Relaxed crystal structures

Mg2SnTa2O9 (R-3c), relaxed in HSE06:
{"group": "R-3c", "cell": {"a": 5.163, "c": 41.316}, "sites": [["Sn", "6b", 0, 0, 0], ["Mg", "12c", 0, 0, 0.1058], ["Ta", "12c", 0, 0, 0.2143], ["O", "18e", 0.2877, 0, 0.25], ["O", "36f", 0.3292, 0.002, 0.0287]]}

Mg2SnTa2O9 (C2/c), relaxed in HSE06:
{"group": "C2/c", "cell": {"a": 17.917, "b": 5.147, "c": 7.251, "beta": 105.83}, "sites": [["Sn", "4a", 0, 0, 0], ["Mg", "8f", 0.0681, 0.4986, 0.8879], ["Ta", "8f", 0.2086, 0.0135, 0.566], ["O", "4e", 0, 0.8126, 0.75], ["O", "8f", 0.0459, 0.3293, 0.6235], ["O", "8f", 0.1151, 0.8491, 0.5257], ["O", "8f", 0.1799, 0.3242, 0.4327], ["O", "8f", 0.2279, 0.8321, 0.3252]]}

Mg2SnTa2O9 (Cc), relaxed in HSE06:
{"group": "Cc", "cell": {"a": 17.548, "b": 5.16, "c": 7.328, "beta": 105.83}, "sites": [["Ta", "4a", 0.002, -0.0024, 0.01], ["Mg", "4a", 0.0764, 0.4937, 0.8955], ["Mg", "4a", 0.9296, 0.5046, 0.1209], ["Ta", "4a", 0.2165, 0.0141, 0.5886], ["Sn", "4a", 0.7904, 0.9896, 0.4385], ["O", "4a", 0.005, 0.8277, 0.7577], ["O", "4a", 0.0479, 0.3233, 0.6273], ["O", "4a", 0.9618, 0.6786, 0.389], ["O", "4a", 0.1139, 0.8595, 0.5299], ["O", "4a", 0.8971, 0.1486, 0.4838], ["O", "4a", 0.1818, 0.3185, 0.4381], ["O", "4a", 0.8233, 0.6589, 0.5828], ["O", "4a", 0.2273, 0.8278, 0.3319], ["O", "4a", 0.7767, 0.1825, 0.6804]]}

Mg2ZrTa2O9 (R-3c), relaxed in HSE06:
{"group": "R-3c", "cell": {"a": 5.175, "c": 41.918}, "sites": [["Zr", "6b", 0, 0, 0], ["Mg", "12c", 0, 0, 0.1055], ["Ta", "12c", 0, 0, 0.2148], ["O", "18e", 0.2879, 0, 0.25], ["O", "36f", 0.3326, 0.0027, 0.0292]]}

Mg2GeTa2O9 (R3c), relaxed in HSE06:
{"group": "R3c", "cell": {"a": 5.015, "c": 39.708}, "sites": [["Ta", "6a", 0, 0, 0.001], ["Ta", "6a", 0, 0, 0.1075], ["Mg", "6a", 0, 0, 0.2134], ["Mg", "6a", 0, 0, 0.2843], ["Ge", "6a", 0, 0, 0.3884], ["O", "18b", 0.3338, 0.0111, 0.2476], ["O", "18b", 0.3045, 0.9594, 0.0274], ["O", "18b", 0.6963, 0.0343, 0.9699]]}

BeAl2Ta2O9 (Cc), relaxed in r2SCAN:
{"group": "Cc", "cell": {"a": 16.797, "b": 4.826, "c": 7.183, "beta": 107.88}, "sites": [["Be", "4a", 0.021, 0.3632, 0.068], ["Al", "4a", 0.1108, 0.0303, 0.7983], ["Ta", "4a", 0.1822, 0.4835, 0.6388], ["Al", "4a", 0.3264, 0.0055, 0.3688], ["Ta", "4a", 0.4021, 0.5035, 0.2179], ["O", "4a", 0.0092, 0.8524, 0.7431], ["O", "4a", 0.0709, 0.3515, 0.6514], ["O", "4a", 0.1066, 0.8145, 0.5377], ["O", "4a", 0.1687, 0.3014, 0.4019], ["O", "4a", 0.218, 0.8293, 0.3153], ["O", "4a", 0.2862, 0.3165, 0.2208], ["O", "4a", 0.335, 0.8318, 0.1201], ["O", "4a", 0.3844, 0.3143, 0.9734], ["O", "4a", 0.436, 0.8174, 0.8902]]}

MgAl2Ta2O9 (Cc), relaxed in r2SCAN:
{"group": "Cc", "cell": {"a": 16.887, "b": 4.983, "c": 7.12, "beta": 106.35}, "sites": [["Ta", "4a", 0.002, -0.0033, 0.015], ["Mg", "4a", 0.0933, 0.4978, 0.9313], ["Al", "4a", 0.9339, 0.5162, 0.1481], ["Ta", "4a", 0.2323, -0.0018, 0.6515], ["Al", "4a", 0.7945, 0.981, 0.4897], ["O", "4a", 0.0022, 0.8011, 0.7772], ["O", "4a", 0.0447, 0.3296, 0.6636], ["O", "4a", 0.9546, 0.6561, 0.4124], ["O", "4a", 0.1158, 0.8637, 0.5662], ["O", "4a", 0.8974, 0.1552, 0.5279], ["O", "4a", 0.1945, 0.302, 0.4738], ["O", "4a", 0.8381, 0.6569, 0.6224], ["O", "4a", 0.2362, 0.7998, 0.3791], ["O", "4a", 0.7871, 0.158, 0.7323]]}

BeAl2Ta2O9 (R-3c), relaxed in r2SCAN:
{"group": "R-3c", "cell": {"a": 4.799, "c": 40.492}, "sites": [["Be", "6a", 0, 0, 0.25], ["Al", "12c", 0, 0, 0.3341], ["Ta", "12c", 0, 0, 0.0518], ["O", "18e", 0.3249, 0, 0.25], ["O", "36f", 0.3407, 0.0036, 0.0257]]}

BeAl2Ta2O9 (Cc), relaxed in r2SCAN:
{"group": "Cc", "cell": {"a": 16.496, "b": 4.871, "c": 7.198, "beta": 104.17}, "sites": [["Be", "4a", 0, 0.5004, 0.75], ["Al", "4a", 0.1086, 0.0097, 0.7895], ["Ta", "4a", 0.172, 0.4975, 0.6305], ["Al", "4a", 0.3195, 0.0017, 0.3237], ["Ta", "4a", 0.3932, 0.503, 0.1662], ["O", "4a", 0.0017, 0.8264, 0.742], ["O", "4a", 0.0641, 0.3327, 0.671], ["O", "4a", 0.1142, 0.8354, 0.5393], ["O", "4a", 0.1601, 0.3166, 0.3929], ["O", "4a", 0.2151, 0.832, 0.2891], ["O", "4a", 0.2815, 0.3282, 0.1942], ["O", "4a", 0.3309, 0.8313, 0.0725], ["O", "4a", 0.3784, 0.3214, 0.9266], ["O", "4a", 0.4286, 0.8401, 0.8125]]}

BeAl2Ta2O9 (R-3c), relaxed in HSE06:
{"group": "R-3c", "cell": {"a": 4.791, "c": 40.481}, "sites": [["Be", "6a", 0, 0, 0.25], ["Al", "12c", 0, 0, 0.3341], ["Ta", "12c", 0, 0, 0.0517], ["O", "18e", 0.3251, 0, 0.25], ["O", "36f", 0.3404, 0.0036, 0.0257]]}

Li2Ta2TeO9 (R3c), relaxed in r2SCAN:
{"group": "R3c", "cell": {"a": 5.004, "c": 40.199}, "sites": [["Ta", "6a", 0, 0, 0], ["Ta", "6a", 0, 0, 0.1115], ["Li", "6a", 0, 0, 0.2159], ["Li", "6a", 0, 0, 0.2838], ["Te", "6a", 0, 0, 0.3892], ["O", "18b", 0.3433, 0.0093, 0.2488], ["O", "18b", 0.3133, 0.9697, 0.0283], ["O", "18b", 0.6957, 0.0299, 0.9715]]}

Li2Ta2TeO9 (R3c), relaxed in HSE06:
{"group": "R3c", "cell": {"a": 4.999, "c": 40.147}, "sites": [["Ta", "6a", 0, 0, 0], ["Ta", "6a", 0, 0, 0.1113], ["Li", "6a", 0, 0, 0.2158], ["Li", "6a", 0, 0, 0.2844], ["Te", "6a", 0, 0, 0.3892], ["O", "18b", 0.3458, 0.0102, 0.2488], ["O", "18b", 0.3116, 0.9675, 0.0284], ["O", "18b", 0.6973, 0.0316, 0.9715]]}
